Relaxed structures: Pm-3m YPt3(111) on Pm-3m ScPt3(111)

1 cell of YPt3(111) on 1 of ScPt3(111), with [01-1] along [10-1]; the film is strained by −2.8% and −2.8% in the plane and +2.3% along its normal. The learned potential PET-MAD placed the film on the substrate, for up to three pairs of terminations. DFT then relaxed up to 6 Å on each side of the interface, with the rest of the substrate held and the rest of the film rigid, and the same atoms of each slab alone.

The interface (33 Pt, 6 Sc and 5 Y atoms), relaxed in r2SCAN+rVV10:
44
Lattice="5.6193 0 0 -2.8096 4.8664 0 0 0 38.4" pbc="T T F"
Sc 2.806 1.625 7.359
Pt -0.002 1.657 7.39
Pt -1.38 4.043 7.388
Pt 1.377 4.044 7.389
Sc -0.001 3.246 9.63
Pt 1.407 0.816 9.669
Pt 4.212 0.815 9.668
Pt 2.809 3.245 9.668
Sc 0 0 11.941
Pt 2.81 0 11.941
Pt -1.405 2.433 11.941
Pt 1.405 2.433 11.941
Pt 0 1.622 14.235
Sc 2.81 1.622 14.235
Pt -1.405 4.055 14.235
Pt 1.405 4.055 14.235
Pt 1.406 0.808 16.511
Pt 4.22 0.807 16.511
Sc 0.002 3.241 16.505
Pt 2.813 3.244 16.511
Pt -1.39 2.437 18.774
Pt 1.394 2.436 18.773
Pt 0.002 4.847 18.773
Sc 2.812 4.86 18.812
Pt 0.002 1.602 21.107
Pt -1.415 4.058 21.106
Pt 1.42 4.059 21.106
Y 2.811 1.617 21.161
Pt 1.407 0.804 23.536
Pt 4.22 0.804 23.535
Y 0.003 3.236 23.519
Pt 2.813 3.24 23.537
Pt 1.409 2.424 25.932
Pt 4.219 2.424 25.932
Pt 0.004 4.857 25.932
Y 2.814 4.857 25.932
Pt 0.001 1.632 28.338
Y 2.813 1.615 28.309
Pt -1.387 4.039 28.337
Pt 1.391 4.038 28.338
Pt 1.415 0.806 30.679
Pt 4.204 0.809 30.678
Pt 2.809 3.227 30.68
Y -0.002 3.233 31.041

The strained slab of Pm-3m YPt3(111) alone (15 Pt and 5 Y atoms), relaxed in r2SCAN+rVV10:
20
Lattice="5.6193 0 0 -2.8096 4.8664 0 0 0 24" pbc="T T F"
Y 2.801 1.622 6.959
Pt -0.01 1.635 7.257
Pt -1.403 4.049 7.256
Pt 1.384 4.049 7.257
Pt 1.415 0.817 9.587
Pt 4.2 0.813 9.581
Y -0.005 3.241 9.607
Pt 2.804 3.223 9.586
Pt 1.409 2.424 12.001
Pt 4.219 2.424 12.001
Pt 0.004 4.857 12.001
Y 2.814 4.857 12.001
Pt 0.001 1.632 14.407
Y 2.813 1.615 14.378
Pt -1.387 4.039 14.406
Pt 1.391 4.038 14.407
Pt 1.415 0.806 16.747
Pt 4.204 0.809 16.746
Pt 2.809 3.227 16.749
Y -0.002 3.233 17.109
